Relaxed structures from a DFT study of the gas-phase reaction RuO4 + SiF(OH)(OSiH3)2 → RuO3(OSiF(OSiH3)2)(OH); second reactant: a molecular model of a silanol beside a fluoride, surface modeled: silica

They can include metastable forms and fragments. Learned potentials proposed many of the starting structures.

A free molecule (1 F, 7 H, 7 O, 1 Ru and 3 Si atoms, singlet), relaxed in ωB97X-D3(BJ):
19
pbc="F F F"
Ru 0.781 2.212 -0.085
O 0.534 2.603 -1.91
H 0.197 1.763 -2.276
O -0.502 2.252 0.941
O 2.03 1.334 0.548
O 1.361 3.767 -0.07
O 0.093 0.526 -0.904
Si 0.275 -0.955 -0.261
F 1.731 -1.505 -0.589
O -0.804 -1.935 -0.948
Si -2.173 -1.707 -1.835
H -3.114 -0.825 -1.1
H -1.834 -1.083 -3.139
H -2.791 -3.035 -2.058
O 0.093 -0.939 1.339
Si 0.868 -0.678 2.765
H 0.782 0.764 3.109
H 2.29 -1.084 2.661
H 0.184 -1.475 3.81
